Relaxed surfaces of Ba2As (I4/mmm)

Miller indices refer to the conventional cell with roughly a = 5.5 Å, c = 15.9 Å. A slab's termination, or an adsorbate's site, needn't be the most stable one. Unless it was free, the lattice is the bulk crystal's, which may come from another functional.

A (101) slab (16 As and 32 Ba atoms), relaxed in r2SCAN+rVV10 with the first 20 atoms held:
48
Lattice="10.9753 0 0 0 16.8643 0 0 0 26.178" pbc="T T F"
As 0 0.213 11.182
As 5.488 0.213 11.182
As 2.744 8.645 11.182
As 8.231 8.645 11.182
Ba 2.744 1.984 11.792
Ba 8.231 1.984 11.792
Ba 0 10.416 11.792
Ba 5.488 10.416 11.792
Ba 2.744 5.754 13.089
Ba 8.231 5.754 13.089
Ba 0 14.186 13.089
Ba 5.488 14.186 13.089
Ba 0 1.091 14.386
Ba 5.488 1.091 14.386
Ba 2.744 9.523 14.386
Ba 8.231 9.523 14.386
As 2.744 2.862 14.996
As 8.231 2.862 14.996
As 0 11.295 14.996
As 5.488 11.295 14.996
Ba 2.765 7.252 8.254
Ba 10.954 15.684 8.254
Ba 5.538 2.611 8.893
Ba 8.181 11.043 8.893
Ba 0.041 2.896 9.056
Ba 2.703 11.329 9.056
As 8.185 4.433 9.789
As 2.904 4.514 9.75
As 5.534 12.866 9.789
As 10.815 12.946 9.75
Ba 10.537 6.668 10.233
Ba 3.183 15.1 10.233
Ba 5.808 6.584 10.31
Ba 7.911 15.016 10.31
Ba 5.049 4.839 15.945
Ba 0.32 4.924 15.868
Ba 8.67 13.271 15.945
Ba 2.424 13.356 15.868
As 8.391 6.994 16.428
As 2.697 7.074 16.389
As 5.328 15.426 16.428
As 0.047 15.506 16.389
Ba 8.19 0.179 17.122
Ba 5.529 8.611 17.122
Ba 2.693 0.464 17.285
Ba 0.051 8.896 17.285
Ba 8.253 4.256 17.924
Ba 5.466 12.688 17.924

A (101) slab (8 As and 16 Ba atoms), relaxed in r2SCAN+rVV10 with the first 10 atoms held:
24
Lattice="5.4876 0 0 0 16.8643 0 0 0 24.8807" pbc="T T F"
Ba 0 6.647 10.494
Ba 2.744 15.079 10.494
As 0 0.213 11.182
As 2.744 8.645 11.182
Ba 2.744 1.984 11.792
Ba 0 10.416 11.792
Ba 2.744 5.754 13.089
Ba 0 14.186 13.089
Ba 0 1.091 14.386
Ba 2.744 9.523 14.386
Ba 2.744 7.149 8.05
Ba 0 15.581 8.05
Ba 0 2.945 8.95
Ba 2.744 11.377 8.95
As 2.744 4.573 9.853
As 0 13.006 9.853
As 2.744 2.835 15.08
As 0 11.267 15.08
Ba 0 4.851 16.027
Ba 2.744 13.284 16.027
As 2.744 7.037 16.413
As 0 15.469 16.413
Ba 2.744 0.289 17.142
Ba 0 8.721 17.142

A (112) slab (12 As and 24 Ba atoms), relaxed in r2SCAN+rVV10:
36
Lattice="7.7607 0 0 0 17.7347 0 0 0 26.2673" pbc="T T F"
Ba 0.027 5.768 7.846
Ba 7.733 14.635 7.846
As 0.006 3.106 9.269
As 7.754 11.973 9.269
Ba 2.025 0.738 9.486
Ba 5.743 0.746 9.49
Ba 2.018 9.613 9.49
Ba 5.736 9.606 9.486
As 7.76 7.303 10.635
As 0.001 16.17 10.635
Ba 2.003 4.601 11.349
Ba 5.76 4.604 11.34
Ba 2 13.471 11.34
Ba 5.758 13.468 11.349
As 3.882 1.855 12.023
As 3.879 10.722 12.023
Ba 1.99 8.205 13.133
Ba 5.771 8.208 13.134
Ba 1.99 17.076 13.134
Ba 5.771 17.073 13.133
As 3.882 5.692 14.244
As 3.879 14.559 14.244
Ba 2.003 2.946 14.918
Ba 5.76 2.943 14.927
Ba 2 11.81 14.927
Ba 5.758 11.813 14.918
As 7.76 0.243 15.632
As 0.001 9.111 15.632
Ba 2.025 6.808 16.781
Ba 5.743 6.801 16.777
Ba 2.018 15.668 16.777
Ba 5.736 15.676 16.781
As 0.006 4.441 16.998
As 7.754 13.308 16.998
Ba 0.027 1.779 18.422
Ba 7.733 10.646 18.422

A (103) slab (24 As and 48 Ba atoms), relaxed in r2SCAN+rVV10 with the first 28 atoms held:
72
Lattice="10.9753 0 0 0 22.9198 0 0 0 27.2541" pbc="T T F"
Ba 2.744 11.095 11.718
Ba 8.231 11.095 11.718
Ba 0 22.555 11.718
Ba 5.488 22.555 11.718
Ba 2.744 4.379 12.673
Ba 8.231 4.379 12.673
Ba 0 15.839 12.673
Ba 5.488 15.839 12.673
As 2.744 1.105 13.236
As 8.231 1.105 13.236
As 0 12.565 13.236
As 5.488 12.565 13.236
Ba 0 9.124 13.627
Ba 5.488 9.124 13.627
Ba 2.744 20.584 13.627
Ba 8.231 20.584 13.627
As 0 5.683 14.018
As 5.488 5.683 14.018
As 2.744 17.143 14.018
As 8.231 17.143 14.018
Ba 0 2.409 14.582
Ba 5.488 2.409 14.582
Ba 2.744 13.869 14.582
Ba 8.231 13.869 14.582
Ba 2.744 7.153 15.536
Ba 8.231 7.153 15.536
Ba 0 18.613 15.536
Ba 5.488 18.613 15.536
Ba 10.973 4.477 7.664
Ba 2.746 15.937 7.664
Ba 8.352 8.409 8.634
Ba 2.618 8.452 8.616
Ba 0.126 19.912 8.616
Ba 5.367 19.869 8.634
As 8.415 5.119 9.455
As 2.553 5.161 9.452
As 0.191 16.621 9.452
As 5.304 16.579 9.455
Ba 8.192 1.625 9.77
Ba 2.788 1.681 9.79
Ba 5.527 13.085 9.77
Ba 10.932 13.141 9.79
As 5.497 9.523 10.082
As 8.222 20.983 10.082
As 10.967 9.733 10.163
As 2.753 21.193 10.163
Ba 5.484 6.149 10.55
Ba 8.235 17.609 10.55
Ba 10.97 6.53 10.936
Ba 2.749 17.99 10.936
Ba 8.237 0.258 16.318
Ba 5.482 11.718 16.318
Ba 2.747 0.639 16.704
Ba 10.972 12.099 16.704
As 5.479 8.515 17.091
As 8.24 19.975 17.091
As 0.009 8.725 17.172
As 2.734 20.185 17.172
Ba 5.444 5.107 17.464
Ba 0.039 5.163 17.484
Ba 2.704 16.623 17.484
Ba 8.275 16.567 17.464
As 5.678 1.628 17.802
As 10.791 1.669 17.8
As 2.928 13.129 17.8
As 8.041 13.087 17.802
Ba 2.864 9.839 18.62
Ba 8.105 9.796 18.638
Ba 5.614 21.256 18.638
Ba 10.855 21.299 18.62
Ba 8.234 2.311 19.59
Ba 5.485 13.771 19.59

A (102) slab (12 As and 24 Ba atoms, net moment 0.9 μB), relaxed in r2SCAN+rVV10 with the first 16 atoms held:
36
Lattice="5.4876 0 0 0 19.3584 0 0 0 29.3613" pbc="T T F"
Ba 2.744 3.457 12.42
Ba 0 8.296 12.42
Ba 2.744 13.136 12.42
Ba 0 17.976 12.42
As 2.744 0.16 13.482
As 0 14.877 13.619
Ba 0 1.901 14.681
Ba 2.744 6.741 14.681
Ba 0 11.58 14.681
Ba 2.744 16.42 14.681
As 0 8.284 15.743
As 2.744 3.642 15.879
Ba 2.744 0.346 16.941
Ba 0 5.185 16.941
Ba 2.744 10.025 16.941
Ba 0 14.864 16.941
Ba 0 1.649 7.9
Ba 2.744 5.952 7.948
As 2.744 3.001 9.088
As 0 17.987 9.167
Ba 2.744 10.004 9.882
Ba 0 14.835 9.961
Ba 2.744 19.164 10.143
Ba 0 4.931 10.378
As 2.744 6.807 11.205
As 0 11.371 11.188
As 2.744 16.275 18.117
As 0 11.809 18.196
Ba 2.744 3.688 19.116
Ba 0 8.592 19.176
Ba 2.744 13.18 19.4
Ba 0 18.102 19.528
As 0 5.285 20.317
As 2.744 0.768 20.398
Ba 0 2.24 21.725
Ba 2.744 6.337 21.765
